Relaxed structures: Pm-3m Ca3BiN(110) on Pm-3m CsPbF3(110)

1 cell of Ca3BiN(110) on 1 of CsPbF3(110), with [001] along [001]; the film is strained by −1.6% and −1.6% in the plane and +0.8% along its normal. The learned potential PET-MAD placed the film on the substrate, for up to three pairs of terminations. DFT then relaxed up to 6 Å on each side of the interface, with the rest of the substrate held and the rest of the film rigid, and the same atoms of each slab alone.

The interface (7 Bi, 21 Ca, 6 Cs, 18 F, 7 N and 6 Pb atoms), relaxed in r2SCAN+rVV10:
65
Lattice="4.8015 0 0 0 6.7903 0 0 0 57.6" pbc="T T F"
F 2.4 2.374 7.081
Pb 2.396 0.246 7.804
Cs 4.8 3.562 8.098
F 0.002 0.367 8.19
F 2.386 5.195 9.512
F 2.399 1.35 9.725
Cs 0.004 0.016 11.246
Pb 2.408 3.43 11.196
F 0.018 3.486 11.402
F 2.401 1.698 12.883
F 2.401 5.093 12.883
F 0 0 14.58
Pb 2.401 0 14.58
Cs 0 3.395 14.58
F 2.401 1.698 16.278
F 2.401 5.093 16.278
Cs 0 0 17.975
F 0 3.395 17.975
Pb 2.401 3.395 17.975
F 2.401 1.698 19.673
F 2.401 5.093 19.673
F 0.193 6.522 20.914
Cs 0.029 3.464 21.124
Pb 2.405 6.756 21.363
F 2.365 4.718 22.772
F 1.376 1.566 23.02
Pb 2.499 3.117 24.428
F 0.337 3.77 24.665
Cs 0.118 0.007 25.177
F 2.685 5.013 25.931
Ca 4.736 3.751 26.901
Bi 2.378 2.068 28.108
Ca 2.427 5.589 28.172
N 0.048 5.391 28.352
Ca 0.022 0.465 29.816
Ca 0.041 3.875 30.106
Ca 2.431 2.049 31.711
N 0.029 2.074 31.698
Bi 2.435 5.495 31.72
Ca 0.032 0.369 33.434
Ca 0.032 3.764 33.434
Bi 2.432 2.067 35.172
N 0.032 5.462 35.172
Ca 2.432 5.462 35.172
Ca 0.032 0.369 36.909
Ca 0.032 3.764 36.909
N 0.032 2.067 38.647
Ca 2.432 2.067 38.647
Bi 2.432 5.462 38.647
Ca 0.032 0.369 40.385
Ca 0.032 3.764 40.385
Bi 2.432 2.067 42.123
N 0.032 5.462 42.123
Ca 2.432 5.462 42.123
Ca 0.032 0.369 43.86
Ca 0.032 3.764 43.86
N 0.03 2.063 45.559
Ca 2.433 2.054 45.579
Bi 2.43 5.508 45.564
Ca 0.032 3.844 47.189
Ca 0.034 0.454 47.455
Bi 2.433 2.148 48.998
N 0.029 5.312 49.036
Ca 2.433 5.643 49.093
Ca 0.03 3.588 50.398

The strained slab of Pm-3m Ca3BiN(110) alone (7 Bi, 21 Ca and 7 N atoms), relaxed in r2SCAN+rVV10:
35
Lattice="4.8015 0 0 0 6.7903 0 0 0 38.4" pbc="T T F"
Ca 0.058 3.538 7.455
Bi 2.459 2.12 8.832
N 0.058 5.271 8.81
Ca 2.459 5.604 8.757
Ca 0.058 0.431 10.389
Ca 0.058 3.819 10.652
N 0.058 2.038 12.262
Ca 2.459 2.031 12.268
Bi 2.458 5.483 12.252
Ca 0.058 0.344 13.987
Ca 0.058 3.739 13.987
Bi 2.459 2.042 15.725
N 0.058 5.437 15.725
Ca 2.459 5.437 15.725
Ca 0.058 0.344 17.462
Ca 0.058 3.739 17.462
N 0.058 2.042 19.2
Ca 2.459 2.042 19.2
Bi 2.459 5.437 19.2
Ca 0.058 0.344 20.938
Ca 0.058 3.739 20.938
Bi 2.459 2.042 22.676
N 0.058 5.437 22.676
Ca 2.459 5.437 22.676
Ca 0.058 0.344 24.413
Ca 0.058 3.739 24.413
N 0.056 2.037 26.112
Ca 2.459 2.029 26.133
Bi 2.457 5.482 26.117
Ca 0.059 3.819 27.742
Ca 0.06 0.428 28.008
Bi 2.46 2.123 29.551
N 0.056 5.286 29.589
Ca 2.459 5.618 29.646
Ca 0.057 3.562 30.951
